Relaxed structures: P-3m1 MgI2(01-11) on P-3m1 MgAl2C2(10-11)

2 cells of MgI2(01-11) on 3 of MgAl2C2(10-11), with [11-2-3] along [1-10-1]; the film is strained by +2.6% and −1.4% in the plane and −0.2% along its normal. The learned potential PET-MAD placed the film on the substrate, for up to three pairs of terminations. DFT then relaxed up to 6 Å on each side of the interface, with the rest of the substrate held and the rest of the film rigid, and the same atoms of each slab alone.

The interface (42 Al, 42 C, 24 I and 33 Mg atoms), relaxed in r2SCAN+rVV10:
141
Lattice="-5.0493 -6.4559 0 5.0493 -6.4559 0 0 0 50.4" pbc="T T F"
Al -0.003 -10.642 7.097
Al -1.686 -4.186 7.097
Al 1.68 -4.186 7.097
C -1.684 -9.737 7.537
C 1.682 -9.737 7.537
C -0.001 -3.281 7.537
Mg -3.364 -7.785 7.673
Mg 0.002 -7.785 7.673
Mg 3.369 -7.785 7.673
C -0.001 -12.511 7.911
C -1.685 -6.055 7.911
C 1.682 -6.055 7.911
Al -3.369 -5.281 8.621
Al -0.003 -5.281 8.621
Al 3.364 -5.281 8.621
Al -1.683 -9.259 9.497
Al 1.683 -9.259 9.497
Al 0 -2.803 9.497
C -3.366 -8.408 10.176
C 0 -8.408 10.176
C 3.366 -8.408 10.176
Mg -1.684 -6.582 10.382
Mg 1.682 -6.582 10.382
Mg -0.001 -0.126 10.382
C -3.366 -4.766 10.554
C 0 -4.766 10.554
C 3.366 -4.766 10.554
Al -0.001 -10.354 11.177
Al -1.684 -3.898 11.177
Al 1.683 -3.898 11.177
Al -3.366 -7.944 12.134
Al 0 -7.944 12.134
Al 3.366 -7.944 12.134
C -1.683 -7.09 12.791
C 1.683 -7.09 12.791
C 0 -0.635 12.791
Mg -3.366 -5.266 12.957
Mg 0 -5.266 12.957
Mg 3.366 -5.266 12.957
C 0 -9.896 13.122
C -1.683 -3.441 13.122
C 1.683 -3.441 13.122
Al -1.683 -9.043 13.779
Al 1.683 -9.043 13.779
Al 0 -2.587 13.779
Al -1.683 -6.627 14.735
Al 1.683 -6.627 14.735
Al 0 -0.171 14.735
C -3.366 -5.774 15.392
C 0 -5.774 15.392
C 3.366 -5.774 15.392
Mg 0 -10.405 15.558
Mg -1.683 -3.949 15.558
Mg 1.683 -3.949 15.558
C -1.683 -8.58 15.723
C 1.683 -8.58 15.723
C 0 -2.124 15.723
Al -3.366 -7.727 16.38
Al 0 -7.727 16.38
Al 3.366 -7.727 16.38
Al -3.366 -5.311 17.336
Al 0 -5.311 17.336
Al 3.366 -5.311 17.336
C 0 -10.914 17.993
C -1.683 -4.458 17.993
C 1.683 -4.458 17.993
Mg -1.683 -9.089 18.159
Mg 1.683 -9.089 18.159
Mg 0 -2.633 18.159
C -3.366 -7.264 18.324
C 0 -7.264 18.324
C 3.366 -7.264 18.324
Al 0.009 -12.859 18.979
Al -1.683 -6.42 18.992
Al 1.675 -6.404 18.983
Al 0.004 -10.444 19.943
Al -1.683 -4.004 19.936
Al 1.681 -3.987 19.946
C -1.682 -9.597 20.544
C 1.704 -9.582 20.607
C -0.023 -3.131 20.615
Mg 3.373 -7.794 20.675
Mg -3.391 -7.776 20.786
Mg 0.012 -7.783 20.776
C 0.009 -12.41 20.929
C 1.674 -5.955 20.938
C -1.68 -5.941 20.933
Al -3.353 -5.083 21.594
Al -0.016 -5.071 21.602
Al 3.374 -5.127 21.601
Al -1.705 -9.146 22.481
Al 1.7 -9.108 22.591
Al 0.004 -2.655 22.601
C -3.357 -8.282 23.17
C -0.015 -8.323 23.19
Mg 1.545 -6.462 23.343
Mg -1.69 -6.679 23.396
Mg -4.888 -6.511 23.41
C 3.366 -8.351 23.463
C -3.389 -4.627 23.538
C 3.35 -4.618 23.518
C 0.048 -4.615 23.562
Al -0.036 -10.19 24.052
Al -1.678 -3.904 24.117
Al 1.732 -3.676 24.163
Mg 3.289 -7.853 25.56
I 0.131 -12.621 26.683
I -2.475 -9.284 26.695
I 0.924 -6.895 26.927
I -1.688 -3.813 27.049
Mg 2.907 -5.197 28.004
I 3.548 -7.338 30.049
Mg -1.773 -3.781 29.977
Mg 0.686 -7.054 30.081
I 1.114 -4.197 30.083
I 0.343 -9.935 30.174
I -2.167 -6.672 30.18
I 0.877 -6.912 32.96
I -1.648 -3.684 32.96
Mg 0.52 -9.788 33.236
Mg -2.004 -6.56 33.236
I 0.161 -12.665 33.513
I -2.363 -9.437 33.513
I 0.78 -9.569 36.142
I -1.745 -6.341 36.142
Mg -2.101 -9.217 36.419
Mg -4.626 -5.989 36.419
I 2.589 -5.638 36.695
I 0.065 -2.409 36.695
I -1.859 -9.031 39.34
I -4.384 -5.803 39.34
Mg 2.848 -5.442 39.603
Mg 0.323 -2.214 39.603
I 2.461 -8.339 39.733
I -0.064 -5.112 39.733
I 3.02 -5.306 42.511
I 0.495 -2.078 42.511
Mg 2.583 -8.24 42.557
Mg 0.058 -5.013 42.557
I -0.037 -7.687 43.346
I -2.561 -4.459 43.346

The strained slab of P-3m1 MgI2(01-11) alone (24 I and 12 Mg atoms), relaxed in r2SCAN+rVV10:
36
Lattice="-5.0493 -6.4559 0 5.0493 -6.4559 0 0 0 30.24" pbc="T T F"
I 3.442 -4.902 6.599
I 0.919 -1.674 6.602
Mg 3.349 -7.573 7.393
I 0.383 -7.28 7.441
Mg 0.823 -4.344 7.396
I -2.142 -4.05 7.44
I 3.476 -7.467 10.217
I 0.953 -4.239 10.215
Mg 0.568 -7.137 10.341
Mg -1.962 -3.912 10.343
I 0.22 -10.005 10.613
I -2.304 -6.773 10.612
I 0.821 -6.94 13.255
I -1.704 -3.712 13.255
Mg 0.464 -9.816 13.531
Mg -2.061 -6.588 13.531
I 0.105 -12.693 13.807
I -2.419 -9.465 13.807
I 0.724 -9.597 16.437
I -1.801 -6.369 16.437
Mg -2.157 -9.245 16.713
Mg -4.682 -6.017 16.713
I 2.533 -5.666 16.99
I 0.008 -2.438 16.99
I -1.915 -9.06 19.635
I -4.44 -5.832 19.635
Mg 2.791 -5.471 19.897
Mg 0.267 -2.243 19.897
I 2.404 -8.368 20.027
I -0.12 -5.14 20.027
I 2.963 -5.335 22.805
I 0.439 -2.107 22.805
Mg 2.527 -8.269 22.851
Mg 0.002 -5.041 22.851
I -0.093 -7.715 23.641
I -2.618 -4.487 23.641
